Relaxed crystal structures

Na2ZrTe3 (C2/m), relaxed in r2SCAN:
{"group": "C2/m", "cell": {"a": 7.497, "b": 13.018, "c": 7.826, "beta": 108.83}, "sites": [["Na", "2a", 0, 0, 0], ["Na", "2d", 0, 0.5, 0.5], ["Na", "4g", 0, 0.3444, 0], ["Zr", "4h", 0, 0.1697, 0.5], ["Te", "4i", 0.2159, 0, 0.7232], ["Te", "8j", 0.2433, 0.1799, 0.2722]]}
